Relaxed surfaces of ZrSc3P4 (Pm-3m)

Miller indices refer to the conventional cell with roughly a = 5.3 Å. A slab's termination, or an adsorbate's site, needn't be the most stable one. Unless it was free, the lattice is the bulk crystal's, which may come from another functional.

A (310) slab (24 P, 18 Sc and 6 Zr atoms), relaxed in RPBE with the first 20 atoms held:
48
Lattice="5.3408 0 0 0 16.889 0 0 0 25.1334" pbc="T T F"
P 0 4.222 10.878
Sc 2.67 4.222 10.878
P 0 12.667 10.878
Sc 2.67 12.667 10.878
Zr 0 1.689 11.722
P 2.67 1.689 11.722
Sc 0 10.133 11.722
P 2.67 10.133 11.722
P 0 7.6 12.567
Sc 2.67 7.6 12.567
P 0 16.045 12.567
Sc 2.67 16.045 12.567
Sc 0 5.067 13.411
P 2.67 5.067 13.411
Zr 0 13.511 13.411
P 2.67 13.511 13.411
P 0 2.533 14.256
Sc 2.67 2.533 14.256
P 0 10.978 14.256
Sc 2.67 10.978 14.256
P 0 14.155 7.364
Sc 2.67 14.059 7.656
P 2.67 3.331 8.252
P 2.67 11.647 8.27
Sc 0 3.209 8.51
Zr 0 11.796 8.526
P 0 0.802 9.123
P 0 9.206 9.079
Sc 2.67 0.955 9.286
Sc 2.67 9.248 9.328
Sc 0 15.195 9.917
P 2.67 6.733 9.963
P 2.67 15.21 9.957
Zr 0 6.84 10.197
Sc 0 16.791 14.998
P 2.67 8.426 15.148
P 2.67 0.005 15.153
Zr 0 8.478 15.17
Sc 2.67 5.837 15.818
Sc 2.67 14.38 15.817
P 0 5.969 16.023
P 0 14.399 16.022
Zr 0 3.58 16.547
Sc 0 11.841 16.679
P 2.67 3.435 16.908
P 2.67 11.962 16.852
Sc 2.67 9.553 17.46
P 0 9.399 17.722

A (310) slab (24 P, 18 Sc and 6 Zr atoms), relaxed in RPBE with the first 26 atoms held:
48
Lattice="5.3408 0 0 0 16.889 0 0 0 25.1334" pbc="T T F"
P 0 14.155 6.114
Sc 2.67 14.059 6.406
P 2.67 3.331 7.002
P 2.67 11.647 7.02
Sc 0 3.209 7.26
Zr 0 11.796 7.276
P 0 9.206 7.829
P 0 0.802 7.873
Sc 2.67 0.955 8.036
Sc 2.67 9.248 8.078
P 2.67 6.733 8.713
Sc 0 15.195 8.667
P 2.67 15.21 8.707
Zr 0 6.84 8.947
P 0 4.222 9.628
Sc 2.67 4.222 9.628
P 0 12.667 9.628
Sc 2.67 12.667 9.628
Zr 0 1.689 10.472
P 2.67 1.689 10.472
Sc 0 10.133 10.472
P 2.67 10.133 10.472
P 0 7.6 11.317
Sc 2.67 7.6 11.317
P 0 16.045 11.317
Sc 2.67 16.045 11.317
P 2.67 5.046 12.122
Sc 0 5.051 12.14
Zr 0 13.509 12.125
P 2.67 13.505 12.105
P 0 2.503 13.03
P 0 10.987 12.955
Sc 2.67 10.987 12.985
Sc 2.67 2.481 13.087
Sc 0 16.767 13.755
P 2.67 8.428 13.882
Zr 0 8.48 13.901
P 2.67 16.861 13.917
Sc 2.67 5.833 14.53
Sc 2.67 14.345 14.533
P 0 5.969 14.747
P 0 14.375 14.752
Zr 0 3.588 15.305
Sc 0 11.825 15.393
P 2.67 11.946 15.577
P 2.67 3.45 15.674
Sc 2.67 9.542 16.193
P 0 9.395 16.453

A (310) slab (24 P, 18 Sc and 6 Zr atoms), relaxed in RPBE with the first 26 atoms held:
48
Lattice="5.3408 0 0 0 16.889 0 0 0 25.1334" pbc="T T F"
P 0 9.399 6.161
Sc 2.67 9.553 6.423
P 2.67 3.435 6.976
P 2.67 11.962 7.031
Sc 0 11.841 7.204
Zr 0 3.58 7.337
P 0 5.969 7.86
P 0 14.399 7.861
Sc 2.67 5.837 8.066
Sc 2.67 14.38 8.066
P 2.67 0.005 8.73
P 2.67 8.426 8.736
Zr 0 8.478 8.713
Sc 0 16.791 8.885
P 0 2.533 9.628
Sc 2.67 2.533 9.628
P 0 10.978 9.628
Sc 2.67 10.978 9.628
Sc 0 5.067 10.472
P 2.67 5.067 10.472
Zr 0 13.511 10.472
P 2.67 13.511 10.472
P 0 7.6 11.317
Sc 2.67 7.6 11.317
P 0 16.045 11.317
Sc 2.67 16.045 11.317
Zr 0 1.705 12.143
P 2.67 1.711 12.122
Sc 0 10.121 12.131
P 2.67 10.138 12.109
P 0 4.254 13.035
P 0 12.662 12.959
Sc 2.67 12.658 12.974
Sc 2.67 4.252 13.12
Zr 0 6.863 13.697
P 2.67 6.764 13.938
Sc 0 15.194 13.944
P 2.67 15.209 13.906
Sc 2.67 9.28 14.525
Sc 2.67 0.95 14.56
P 0 0.8 14.737
P 0 9.231 14.788
Zr 0 11.813 15.322
Sc 0 3.192 15.388
P 2.67 11.667 15.583
P 2.67 3.306 15.662
Sc 2.67 14.072 16.208
P 0 14.165 16.497

A (310) slab with O added as an adsorbate (1 O, 48 P, 36 Sc and 12 Zr atoms), relaxed in RPBE with the first 52 atoms held:
97
Lattice="10.6815 0 0 0 16.889 0 0 0 25.1334" pbc="T T F"
P 0 14.155 6.114
P 5.341 14.155 6.114
Sc 2.67 14.059 6.406
Sc 8.011 14.059 6.406
P 2.67 3.331 7.002
P 8.011 3.331 7.002
P 2.67 11.647 7.02
P 8.011 11.647 7.02
Sc 0 3.209 7.26
Sc 5.341 3.209 7.26
Zr 0 11.796 7.276
Zr 5.341 11.796 7.276
P 0 9.206 7.829
P 5.341 9.206 7.829
P 0 0.802 7.873
P 5.341 0.802 7.873
Sc 2.67 0.955 8.036
Sc 8.011 0.955 8.036
Sc 2.67 9.248 8.078
Sc 8.011 9.248 8.078
P 2.67 6.733 8.713
P 8.011 6.733 8.713
Sc 0 15.195 8.667
P 2.67 15.21 8.707
Sc 5.341 15.195 8.667
P 8.011 15.21 8.707
Zr 0 6.84 8.947
Zr 5.341 6.84 8.947
P 0 4.222 9.628
Sc 2.67 4.222 9.628
P 5.341 4.222 9.628
Sc 8.011 4.222 9.628
P 0 12.667 9.628
Sc 2.67 12.667 9.628
P 5.341 12.667 9.628
Sc 8.011 12.667 9.628
Zr 0 1.689 10.472
P 2.67 1.689 10.472
Zr 5.341 1.689 10.472
P 8.011 1.689 10.472
Sc 0 10.133 10.472
P 2.67 10.133 10.472
Sc 5.341 10.133 10.472
P 8.011 10.133 10.472
P 0 7.6 11.317
Sc 2.67 7.6 11.317
P 5.341 7.6 11.317
Sc 8.011 7.6 11.317
P 0 16.045 11.317
Sc 2.67 16.045 11.317
P 5.341 16.045 11.317
Sc 8.011 16.045 11.317
P 2.666 5.046 12.127
P 8.016 5.046 12.127
Sc 5.341 5.063 12.138
Zr 0 13.539 12.126
P 2.669 13.505 12.108
Zr 5.341 13.511 12.12
P 8.013 13.505 12.108
Sc 0 5.07 12.184
P 0 2.528 12.95
P 5.341 2.511 13.009
P 0 10.959 12.963
Sc 2.667 10.994 12.984
P 5.341 10.984 12.955
Sc 8.015 10.994 12.984
Sc 2.7 2.476 13.063
Sc 7.982 2.476 13.063
Sc 5.341 16.768 13.753
P 2.668 8.415 13.892
P 8.013 8.415 13.892
Zr 5.341 8.484 13.903
P 2.708 16.862 13.888
P 7.973 16.862 13.888
Zr 0 8.423 13.958
Sc 0 0.075 14.151
Sc 2.668 14.356 14.537
Sc 8.013 14.356 14.537
Sc 2.627 5.795 14.558
Sc 8.055 5.795 14.558
P 5.341 5.985 14.739
P 0 14.369 14.75
P 5.341 14.371 14.742
P 0 5.876 14.781
Zr 5.341 3.603 15.29
Zr 0 3.097 15.417
Sc 0 11.833 15.39
Sc 5.341 11.829 15.39
P 2.747 3.416 15.642
P 7.935 3.416 15.642
P 2.671 11.947 15.573
P 8.01 11.947 15.573
O 0 1.223 15.781
Sc 2.674 9.545 16.199
Sc 8.008 9.545 16.199
P 5.341 9.395 16.449
P 0 9.396 16.457

A (310) slab (48 P, 36 Sc and 12 Zr atoms), relaxed in RPBE with the first 52 atoms held:
96
Lattice="10.6815 0 0 0 16.889 0 0 0 25.1334" pbc="T T F"
P 0 14.155 6.114
P 5.341 14.155 6.114
Sc 2.67 14.059 6.406
Sc 8.011 14.059 6.406
P 2.67 3.331 7.002
P 8.011 3.331 7.002
P 2.67 11.647 7.02
P 8.011 11.647 7.02
Sc 0 3.209 7.26
Sc 5.341 3.209 7.26
Zr 0 11.796 7.276
Zr 5.341 11.796 7.276
P 0 9.206 7.829
P 5.341 9.206 7.829
P 0 0.802 7.873
P 5.341 0.802 7.873
Sc 2.67 0.955 8.036
Sc 8.011 0.955 8.036
Sc 2.67 9.248 8.078
Sc 8.011 9.248 8.078
P 2.67 6.733 8.713
P 8.011 6.733 8.713
Sc 0 15.195 8.667
P 2.67 15.21 8.707
Sc 5.341 15.195 8.667
P 8.011 15.21 8.707
Zr 0 6.84 8.947
Zr 5.341 6.84 8.947
P 0 4.222 9.628
Sc 2.67 4.222 9.628
P 5.341 4.222 9.628
Sc 8.011 4.222 9.628
P 0 12.667 9.628
Sc 2.67 12.667 9.628
P 5.341 12.667 9.628
Sc 8.011 12.667 9.628
Zr 0 1.689 10.472
P 2.67 1.689 10.472
Zr 5.341 1.689 10.472
P 8.011 1.689 10.472
Sc 0 10.133 10.472
P 2.67 10.133 10.472
Sc 5.341 10.133 10.472
P 8.011 10.133 10.472
P 0 7.6 11.317
Sc 2.67 7.6 11.317
P 5.341 7.6 11.317
Sc 8.011 7.6 11.317
P 0 16.045 11.317
Sc 2.67 16.045 11.317
P 5.341 16.045 11.317
Sc 8.011 16.045 11.317
P 2.67 5.047 12.122
P 8.011 5.047 12.122
Sc 0 5.05 12.142
Sc 5.341 5.051 12.142
Zr 0 13.507 12.126
P 2.67 13.506 12.104
Zr 5.341 13.507 12.126
P 8.011 13.506 12.104
P 0 2.503 13.03
P 5.341 2.503 13.031
P 0 10.986 12.955
Sc 2.67 10.989 12.984
P 5.341 10.986 12.955
Sc 8.011 10.989 12.984
Sc 2.67 2.48 13.089
Sc 8.011 2.48 13.089
Sc 0 16.768 13.754
Sc 5.341 16.768 13.754
P 2.67 8.429 13.882
P 8.011 8.429 13.882
Zr 0 8.483 13.898
Zr 5.341 8.482 13.899
P 2.67 16.862 13.915
P 8.011 16.862 13.915
Sc 2.671 5.836 14.529
Sc 8.011 5.836 14.529
Sc 2.67 14.346 14.532
Sc 8.011 14.346 14.532
P 0 5.972 14.749
P 5.341 5.972 14.749
P 0 14.376 14.751
P 5.341 14.376 14.75
Zr 0 3.592 15.305
Zr 5.341 3.593 15.305
Sc 0 11.826 15.392
Sc 5.341 11.826 15.392
P 2.67 11.947 15.578
P 8.011 11.947 15.578
P 2.67 3.449 15.672
P 8.011 3.449 15.672
Sc 2.671 9.543 16.194
Sc 8.011 9.543 16.194
P 0 9.393 16.451
P 5.341 9.393 16.451
